Relaxed structures: MgTl2SiSe4

Biaxial strain was applied to MgTl2SiSe4 in the (001) plane. Positive strain is tensile. Indices refer to the conventional cell of the ordered crystal (I-42m). The atoms and the rest of the lattice relaxed, so that the only stress is the imposed one.

MgTl2SiSe4 (I-42m), relaxed in SCAN (VASP):
{"group": "I-42m", "cell": {"a": 8.097, "c": 6.526}, "sites": [["Mg", "2a", 0, 0, 0], ["Se", "8i", 0.1583, 0.1583, 0.7154], ["Si", "2b", 0, 0, 0.5], ["Tl", "4c", 0, 0.5, 0]]}

MgTl2SiSe4 (I-42m), -1% biaxial strain in the (001) plane, relaxed in HSE06 (our DFT code):
{"group": "I-42m", "cell": {"a": 8.068, "c": 6.588}, "sites": [["Mg", "2a", 0, 0, 0], ["Se", "8i", 0.1581, 0.1581, 0.7144], ["Si", "2b", 0, 0, 0.5], ["Tl", "4c", 0, 0.5, 0]]}

MgTl2SiSe4 (I-42m), -1% biaxial strain in the (001) plane, relaxed in PBEsol (our DFT code):
{"group": "I-42m", "cell": {"a": 7.862, "c": 6.526}, "sites": [["Mg", "2a", 0, 0, 0], ["Se", "8i", 0.1639, 0.1639, 0.7154], ["Si", "2b", 0, 0, 0.5], ["Tl", "4c", 0, 0.5, 0]]}

MgTl2SiSe4 (I-42m), -1% biaxial strain in the (001) plane, relaxed in r2SCAN (our DFT code):
{"group": "I-42m", "cell": {"a": 8.047, "c": 6.57}, "sites": [["Mg", "2a", 0, 0, 0], ["Se", "8i", 0.159, 0.159, 0.7152], ["Si", "2b", 0, 0, 0.5], ["Tl", "4c", 0, 0.5, 0]]}

MgTl2SiSe4 (I-42m), -1% biaxial strain in the (001) plane, relaxed in LDA (GPAW):
{"group": "I-42m", "cell": {"a": 7.738, "c": 6.442}, "sites": [["Mg", "2a", 0, 0, 0], ["Se", "8i", 0.166, 0.166, 0.717], ["Si", "2b", 0, 0, 0.5], ["Tl", "4c", 0, 0.5, 0]]}

MgTl2SiSe4 (I-42m), -1% biaxial strain in the (001) plane, relaxed in SCAN (VASP):
{"group": "I-42m", "cell": {"a": 8.016, "c": 6.555}, "sites": [["Mg", "2a", 0, 0, 0], ["Se", "8i", 0.1593, 0.1593, 0.7155], ["Si", "2b", 0, 0, 0.5], ["Tl", "4c", 0, 0.5, 0]]}

MgTl2SiSe4 (I-42m), +1% biaxial strain in the (001) plane, relaxed in HSE06 (our DFT code):
{"group": "I-42m", "cell": {"a": 8.231, "c": 6.543}, "sites": [["Mg", "2a", 0, 0, 0], ["Se", "8i", 0.156, 0.156, 0.7141], ["Si", "2b", 0, 0, 0.5], ["Tl", "4c", 0, 0.5, 0]]}

MgTl2SiSe4 (I-42m), +1% biaxial strain in the (001) plane, relaxed in PBEsol (our DFT code):
{"group": "I-42m", "cell": {"a": 8.021, "c": 6.466}, "sites": [["Mg", "2a", 0, 0, 0], ["Se", "8i", 0.1618, 0.1618, 0.715], ["Si", "2b", 0, 0, 0.5], ["Tl", "4c", 0, 0.5, 0]]}

MgTl2SiSe4 (I-42m), +1% biaxial strain in the (001) plane, relaxed in r2SCAN (our DFT code):
{"group": "I-42m", "cell": {"a": 8.21, "c": 6.518}, "sites": [["Mg", "2a", 0, 0, 0], ["Se", "8i", 0.157, 0.157, 0.7149], ["Si", "2b", 0, 0, 0.5], ["Tl", "4c", 0, 0.5, 0]]}

MgTl2SiSe4 (I-42m), +1% biaxial strain in the (001) plane, relaxed in LDA (GPAW):
{"group": "I-42m", "cell": {"a": 7.894, "c": 6.373}, "sites": [["Mg", "2a", 0, 0, 0], ["Se", "8i", 0.164, 0.164, 0.7167], ["Si", "2b", 0, 0, 0.5], ["Tl", "4c", 0, 0.5, 0]]}

MgTl2SiSe4 (I-42m), +1% biaxial strain in the (001) plane, relaxed in SCAN (VASP):
{"group": "I-42m", "cell": {"a": 8.178, "c": 6.499}, "sites": [["Mg", "2a", 0, 0, 0], ["Se", "8i", 0.1573, 0.1573, 0.7152], ["Si", "2b", 0, 0, 0.5], ["Tl", "4c", 0, 0.5, 0]]}

MgTl2SiSe4 (I-42m), +2% biaxial strain in the (001) plane, relaxed in HSE06 (our DFT code):
{"group": "I-42m", "cell": {"a": 8.313, "c": 6.524}, "sites": [["Mg", "2a", 0, 0, 0], ["Se", "8i", 0.1549, 0.1549, 0.714], ["Si", "2b", 0, 0, 0.5], ["Tl", "4c", 0, 0.5, 0]]}

MgTl2SiSe4 (I-42m), +2% biaxial strain in the (001) plane, relaxed in PBEsol (our DFT code):
{"group": "I-42m", "cell": {"a": 8.101, "c": 6.439}, "sites": [["Mg", "2a", 0, 0, 0], ["Se", "8i", 0.1608, 0.1608, 0.7148], ["Si", "2b", 0, 0, 0.5], ["Tl", "4c", 0, 0.5, 0]]}

MgTl2SiSe4 (I-42m), +2% biaxial strain in the (001) plane, relaxed in r2SCAN (our DFT code):
{"group": "I-42m", "cell": {"a": 8.291, "c": 6.495}, "sites": [["Mg", "2a", 0, 0, 0], ["Se", "8i", 0.1559, 0.1559, 0.7147], ["Si", "2b", 0, 0, 0.5], ["Tl", "4c", 0, 0.5, 0]]}

MgTl2SiSe4 (I-42m), +2% biaxial strain in the (001) plane, relaxed in LDA (GPAW):
{"group": "I-42m", "cell": {"a": 7.972, "c": 6.343}, "sites": [["Mg", "2a", 0, 0, 0], ["Se", "8i", 0.163, 0.163, 0.7165], ["Si", "2b", 0, 0, 0.5], ["Tl", "4c", 0, 0.5, 0]]}

MgTl2SiSe4 (I-42m), +2% biaxial strain in the (001) plane, relaxed in SCAN (VASP):
{"group": "I-42m", "cell": {"a": 8.259, "c": 6.476}, "sites": [["Mg", "2a", 0, 0, 0], ["Se", "8i", 0.1562, 0.1562, 0.7151], ["Si", "2b", 0, 0, 0.5], ["Tl", "4c", 0, 0.5, 0]]}

MgTl2SiSe4 (I-42m), +2% biaxial strain in the (001) plane, other dimensions held, relaxed in HSE06 (our DFT code):
{"group": "I-42m", "cell": {"a": 8.313, "c": 6.565}, "sites": [["Mg", "2a", 0, 0, 0], ["Se", "8i", 0.1545, 0.1545, 0.7137], ["Si", "2b", 0, 0, 0.5], ["Tl", "4c", 0, 0.5, 0]]}

MgTl2SiSe4 (I-42m), +2% biaxial strain in the (001) plane, other dimensions held, relaxed in PBEsol (our DFT code):
{"group": "I-42m", "cell": {"a": 8.101, "c": 6.495}, "sites": [["Mg", "2a", 0, 0, 0], ["Se", "8i", 0.1603, 0.1603, 0.7145], ["Si", "2b", 0, 0, 0.5], ["Tl", "4c", 0, 0.5, 0]]}

MgTl2SiSe4 (I-42m), +2% biaxial strain in the (001) plane, other dimensions held, relaxed in r2SCAN (our DFT code):
{"group": "I-42m", "cell": {"a": 8.291, "c": 6.543}, "sites": [["Mg", "2a", 0, 0, 0], ["Se", "8i", 0.1555, 0.1555, 0.7144], ["Si", "2b", 0, 0, 0.5], ["Tl", "4c", 0, 0.5, 0]]}

MgTl2SiSe4 (I-42m), +2% biaxial strain in the (001) plane, other dimensions held, relaxed in LDA (GPAW):
{"group": "I-42m", "cell": {"a": 7.972, "c": 6.407}, "sites": [["Mg", "2a", 0, 0, 0], ["Se", "8i", 0.1624, 0.1624, 0.716], ["Si", "2b", 0, 0, 0.5], ["Tl", "4c", 0, 0.5, 0]]}

MgTl2SiSe4 (I-42m), +2% biaxial strain in the (001) plane, other dimensions held, relaxed in SCAN (VASP):
{"group": "I-42m", "cell": {"a": 8.259, "c": 6.526}, "sites": [["Mg", "2a", 0, 0, 0], ["Se", "8i", 0.1558, 0.1558, 0.7147], ["Si", "2b", 0, 0, 0.5], ["Tl", "4c", 0, 0.5, 0]]}
